Relaxed structures: Fm-3m KI(110) on Ia-3 Lu2O3(110)

2 cells of KI(110) on 1 of Lu2O3(110), with [1-12] along [1-1-1]; the film is strained by +3.2% and +3.2% in the plane and −2.3% along its normal. The learned potential PET-MAD placed the film on the substrate, for up to three pairs of terminations. DFT then relaxed up to 6 Å on each side of the interface, with the rest of the substrate held and the rest of the film rigid, and the same atoms of each slab alone.

The interface (16 I, 16 K, 40 Lu and 60 O atoms), relaxed in r2SCAN+rVV10:
132
Lattice="8.8676 0 0 -2.9559 8.3605 0 0 0 50.4" pbc="T T F"
O 4.967 0.748 7.168
Lu 1.667 4.94 7.241
O 3.803 4.956 7.246
O 5.231 7.742 7.169
O -0.438 5.33 7.336
Lu 4.214 2.812 7.433
O 1.951 2.932 7.51
Lu -1.708 7.018 7.453
Lu 7.052 1.133 7.613
O 6.278 3.157 7.561
Lu 4.241 6.384 8.747
O -0.742 8.266 8.778
O 1.949 6.173 8.908
Lu -1.437 4.136 8.998
O -0.464 2.188 9.063
Lu 1.444 8.334 9.081
O 6.373 6.112 9.176
O 6.568 0.085 9.438
Lu 1.635 1.945 9.379
O 3.904 2.103 9.423
Lu -1.287 7.152 10.74
O 6.369 3.146 10.788
O 3.954 5.439 10.761
O -0.446 5.077 10.882
Lu 7.564 1.327 10.952
O 1.973 3.367 11.041
Lu 1.678 5.506 10.973
O 0.82 0.745 11.138
O 0.807 7.6 11.124
Lu 4.249 3.291 11.189
Lu 7.194 4.319 12.542
O -2.252 6.504 12.547
O 3.788 8.356 12.463
O 3.659 1.77 12.697
Lu 1.478 2.09 12.782
Lu 4.434 6.27 12.782
O -0.704 2.41 12.867
O 2.252 6.037 13.017
Lu 1.674 8.222 13.023
O 5.079 4.185 13.102
Lu 7.586 0.906 14.352
O 2.123 3.41 14.429
O -0.832 4.946 14.437
O 0.971 0.819 14.514
Lu 4.238 2.858 14.593
Lu -1.674 7.038 14.593
O 4.941 7.134 14.748
O 0.449 7.459 14.671
O 5.463 1.048 14.756
Lu 1.282 5.364 14.833
O 5.208 4.094 16.083
O 7.896 2.046 16.168
Lu 1.282 2.229 16.163
O 2.507 6.411 16.318
Lu 4.434 0 16.403
Lu -1.478 4.18 16.403
O 3.405 1.95 16.488
Lu 4.63 6.132 16.643
O -1.985 6.315 16.638
O 0.703 4.267 16.723
Lu 4.63 2.997 17.973
O 0.449 7.312 18.049
O 5.463 0.901 18.134
O 0.971 1.226 18.057
Lu 7.586 1.322 18.213
Lu 1.674 5.503 18.213
O 4.941 7.541 18.292
O 6.744 3.414 18.369
O 3.788 4.951 18.377
Lu -1.674 7.454 18.453
O 0.831 4.185 19.709
Lu 4.233 0.143 19.78
O 3.669 2.319 19.787
O 6.607 5.938 19.942
Lu 1.484 2.083 20.006
Lu 4.427 6.28 20
O 2.243 6.595 20.113
Lu -1.258 4.032 20.247
O 8.168 1.864 20.295
O -0.844 8.358 20.285
Lu 1.696 5.113 21.636
O 5.152 0.791 21.663
O 3.922 5.011 21.709
O 5.043 7.622 21.666
Lu 4.259 2.879 21.837
Lu -1.689 7.025 21.852
O 1.999 2.961 21.956
O 6.408 3.285 21.979
O -0.443 5.21 22.015
Lu 7.261 1.226 22.225
O 2.311 0.02 23.054
Lu 4.252 6.486 23.293
Lu 4.465 0.032 23.519
Lu 7.364 4.25 23.538
O 2.028 6.238 23.456
O 6.259 6.003 23.555
Lu 1.805 1.862 23.711
O -0.344 2.384 23.719
O 3.885 2.117 23.784
O 6.588 0.068 23.976
K 7.7 1.286 25.999
I 5.408 4.048 26.209
K 2.143 5.903 26.23
I -0.586 8.257 26.364
I 0.719 3.778 28.488
K 3.809 1.907 28.655
K -2.119 6.02 28.655
I 3.667 7.946 28.706
K 8.17 1.788 31.069
I 5.214 3.878 31.069
K 2.258 5.968 31.069
I -0.698 8.058 31.069
K 3.736 1.788 33.492
I 0.78 3.878 33.492
K 6.692 5.968 33.492
I 3.736 8.058 33.492
K 8.17 1.788 35.914
I 5.214 3.878 35.914
K 2.258 5.968 35.914
I -0.698 8.058 35.914
K 3.736 1.788 38.336
I 0.78 3.878 38.336
K 6.692 5.968 38.336
I 3.736 8.058 38.336
K 8.184 1.784 40.818
I 5.223 3.874 40.775
K 2.273 5.965 40.818
I -0.689 8.054 40.775
K 3.756 1.778 43.05
K 6.712 5.958 43.05
I 0.797 3.872 43.157
I 3.753 8.053 43.157

The strained slab of Fm-3m KI(110) alone (16 I and 16 K atoms), relaxed in r2SCAN+rVV10:
32
Lattice="8.8676 0 0 -2.9559 8.3605 0 0 0 30.24" pbc="T T F"
I 5.225 3.902 6.667
I -0.687 8.083 6.667
K 8.185 1.81 6.773
K 2.273 5.99 6.773
K 3.742 1.815 9.005
I 0.783 3.906 9.048
K 6.697 5.995 9.005
I 3.739 8.086 9.048
K 8.167 1.818 11.485
I 5.211 3.908 11.485
K 2.255 5.998 11.485
I -0.701 8.089 11.485
K 3.733 1.818 13.908
I 0.777 3.908 13.908
K 6.689 5.998 13.908
I 3.733 8.089 13.908
K 8.167 1.818 16.33
I 5.211 3.908 16.33
K 2.255 5.998 16.33
I -0.701 8.089 16.33
K 3.733 1.818 18.752
I 0.777 3.908 18.752
K 6.689 5.998 18.752
I 3.733 8.089 18.752
K 8.181 1.815 21.234
I 5.22 3.904 21.191
K 2.27 5.995 21.234
I -0.692 8.084 21.191
K 3.753 1.808 23.466
K 6.709 5.988 23.466
I 0.794 3.903 23.573
I 3.749 8.083 23.573

The interface (16 I, 16 K, 40 Lu and 60 O atoms), relaxed in r2SCAN+rVV10:
132
Lattice="8.8676 0 0 -2.9559 8.3605 0 0 0 50.4" pbc="T T F"
O 0.826 4.126 7.186
O 3.718 2.289 7.269
Lu 4.181 0.213 7.416
O 6.438 5.718 7.408
O 2.374 6.754 7.427
Lu 1.488 2.146 7.59
Lu 4.46 6.322 7.627
O 2.187 0.006 7.809
O 8.203 1.874 7.777
Lu -1.201 4.028 7.768
Lu 1.667 5.172 8.858
O 5.08 7.588 9.139
O 5.077 0.771 9.197
O 3.911 5.049 9.169
Lu -1.661 7.018 9.187
Lu 4.254 2.891 9.273
O 6.369 3.281 9.435
O -0.438 5.22 9.424
Lu 7.225 1.225 9.532
O 1.996 2.998 9.468
O -0.718 8.261 10.788
O 1.968 6.208 10.866
Lu 4.228 6.411 10.915
O -0.435 2.232 11.06
Lu -1.466 4.191 11.132
Lu 1.472 8.357 11.147
O 6.359 6.129 11.207
Lu 1.685 1.959 11.359
O 3.935 2.155 11.366
O 6.63 0.071 11.472
Lu -1.282 7.177 12.718
O 6.361 3.132 12.794
O 3.927 5.407 12.802
O -0.449 5.082 12.879
Lu 7.586 1.322 12.958
O 1.985 3.361 13.037
Lu 1.674 5.503 12.958
O 0.832 0.77 13.122
O 0.832 7.595 13.114
Lu 4.238 3.274 13.198
O 3.788 8.356 14.448
Lu 7.194 4.319 14.528
O -2.252 6.504 14.533
O 3.659 1.77 14.683
Lu 1.478 2.09 14.768
Lu 4.434 6.27 14.768
O -0.704 2.41 14.853
O 2.252 6.037 15.003
Lu 1.674 8.222 15.008
O 5.079 4.185 15.088
Lu 7.586 0.906 16.338
O 2.123 3.41 16.414
O -0.832 4.946 16.422
O 0.971 0.819 16.499
Lu 4.238 2.858 16.578
Lu -1.674 7.038 16.578
O 5.463 1.048 16.742
O 4.941 7.134 16.734
O 0.449 7.459 16.657
Lu 1.282 5.364 16.818
Lu 1.282 2.229 18.148
O 5.208 4.094 18.068
O 7.896 2.046 18.153
O 2.507 6.411 18.303
Lu 4.434 0 18.388
Lu -1.478 4.18 18.388
O 3.405 1.95 18.473
Lu 4.63 6.132 18.628
O -1.985 6.315 18.623
O 0.703 4.267 18.708
Lu 4.639 3.003 19.949
O 0.439 7.325 20.037
O 5.475 0.894 20.126
O 0.975 1.238 20.053
Lu 7.589 1.336 20.191
Lu 1.667 5.499 20.197
O 4.96 7.558 20.222
O 3.762 4.945 20.299
O 6.763 3.442 20.396
Lu -1.687 7.472 20.396
O 3.65 2.261 21.714
Lu 4.239 0.108 21.779
O 0.828 4.186 21.762
O 6.638 5.967 21.92
Lu 4.384 6.277 21.989
Lu 1.47 2.099 22.054
O 2.229 6.581 22.073
O 8.144 1.858 22.251
O 2.111 0.007 22.376
Lu -1.294 4.048 22.353
O 3.905 4.829 23.351
O 5.069 7.622 23.503
Lu 1.747 5.001 23.555
Lu -1.781 7.067 23.642
O 5.04 0.737 23.718
Lu 4.21 2.842 23.67
Lu 7.097 1.089 23.909
O 2.079 2.926 23.925
O 6.399 3.152 23.906
O -0.368 5.529 24.079
K 0.898 7.982 25.988
I 0.498 0.991 26.137
K 7.036 4.227 26.11
I 3.364 5.771 26.436
I 5.193 1.787 28.352
K 2.069 3.579 28.608
I -0.744 5.915 28.753
K 4.978 7.79 28.75
I 0.645 1.608 31.078
K 6.557 3.699 31.078
I 3.601 5.789 31.078
K 0.645 7.879 31.078
I 5.079 1.608 33.501
K 2.123 3.699 33.501
I -0.833 5.789 33.501
K 5.079 7.879 33.501
I 0.645 1.608 35.923
K 6.557 3.699 35.923
I 3.601 5.789 35.923
K 0.645 7.879 35.923
I 5.079 1.608 38.345
K 2.123 3.699 38.345
I -0.833 5.789 38.345
K 5.079 7.879 38.345
I 0.654 1.604 40.784
K 6.572 3.695 40.826
I 3.61 5.785 40.784
K 0.66 7.875 40.826
K 2.143 3.688 43.059
K 5.099 7.869 43.059
I 5.096 1.603 43.166
I -0.816 5.783 43.166
